Relaxed surfaces of Ge6Ni6Pd5 (I4/mmm)

Miller indices refer to the conventional cell with roughly a = 3.6 Å, c = 73.6 Å. A slab's termination, or an adsorbate's site, needn't be the most stable one. Unless it was free, the lattice is the bulk crystal's, which may come from another functional.

A (001) slab (12 Ge, 12 Ni and 10 Pd atoms), relaxed in r2SCAN:
34
Lattice="3.6022 0 0 0 3.6022 0 0 0 48.3985" pbc="T T F"
Ge 0 0 7.14
Ni 1.801 0 8.637
Ni 0 1.801 8.637
Ge 1.801 1.801 10.151
Pd 0 0 10.875
Pd 1.801 1.801 12.616
Ge 0 0 13.338
Ni 1.801 0 14.857
Ni 0 1.801 14.857
Ge 1.801 1.801 16.376
Pd 0 0 17.105
Pd 1.801 1.801 18.836
Ge 0 0 19.565
Ni 1.801 0 21.085
Ni 0 1.801 21.085
Ge 1.801 1.801 22.605
Pd 0 0 23.333
Pd 1.801 1.801 25.065
Ge 0 0 25.794
Ni 1.801 0 27.314
Ni 0 1.801 27.314
Ge 1.801 1.801 28.834
Pd 0 0 29.562
Pd 1.801 1.801 31.293
Ge 0 0 32.022
Ni 1.801 0 33.542
Ni 0 1.801 33.542
Ge 1.801 1.801 35.061
Pd 0 0 35.782
Pd 1.801 1.801 37.524
Ge 0 0 38.248
Ni 1.801 0 39.761
Ni 0 1.801 39.761
Ge 1.801 1.801 41.258

A (001) slab with CO added as an adsorbate (1 C, 24 Ge, 24 Ni, 1 O and 20 Pd atoms), relaxed in r2SCAN with the first 60 atoms held:
70
Lattice="3.6022 3.6022 0 -3.6022 3.6022 0 0 0 48.3985" pbc="T T F"
Ge 0 0 5.89
Ge 0 3.602 5.89
Ni 0 1.801 7.387
Ni -1.801 3.602 7.387
Ni 1.801 3.602 7.387
Ni 0 5.403 7.387
Ge -1.801 1.801 8.901
Ge 1.801 1.801 8.901
Pd 0 0 9.625
Pd 0 3.602 9.625
Pd -1.801 1.801 11.366
Pd 1.801 1.801 11.366
Ge 0 0 12.088
Ge 0 3.602 12.088
Ni 0 1.801 13.607
Ni -1.801 3.602 13.607
Ni 1.801 3.602 13.607
Ni 0 5.403 13.607
Ge -1.801 1.801 15.126
Ge 1.801 1.801 15.126
Pd 0 0 15.855
Pd 0 3.602 15.855
Pd -1.801 1.801 17.586
Pd 1.801 1.801 17.586
Ge 0 0 18.315
Ge 0 3.602 18.315
Ni 0 1.801 19.835
Ni -1.801 3.602 19.835
Ni 1.801 3.602 19.835
Ni 0 5.403 19.835
Ge -1.801 1.801 21.355
Ge 1.801 1.801 21.355
Pd 0 0 22.083
Pd 0 3.602 22.083
Pd -1.801 1.801 23.815
Pd 1.801 1.801 23.815
Ge 0 0 24.544
Ge 0 3.602 24.544
Ni 0 1.801 26.064
Ni -1.801 3.602 26.064
Ni 1.801 3.602 26.064
Ni 0 5.403 26.064
Ge -1.801 1.801 27.584
Ge 1.801 1.801 27.584
Pd 0 0 28.312
Pd 0 3.602 28.312
Pd -1.801 1.801 30.043
Pd 1.801 1.801 30.043
Ge 0 0 30.772
Ge 0 3.602 30.772
Ni 0 1.801 32.292
Ni -1.801 3.602 32.292
Ni 1.801 3.602 32.292
Ni 0 5.403 32.292
Ge -1.801 1.801 33.811
Ge 1.801 1.801 33.811
Pd 0 0 34.532
Pd 0 3.602 34.532
Pd -1.801 1.801 36.274
Pd 1.801 1.801 36.274
Ge 0 0 36.989
Ge 0.001 3.603 36.988
Ni 0 1.802 38.5
Ni -1.8 3.602 38.5
Ni 1.802 3.603 38.502
Ni 0.001 5.404 38.502
Ge -1.801 1.802 39.985
Ge 1.801 1.801 39.983
C 0.173 0.173 42.354
O 0.363 0.363 43.45
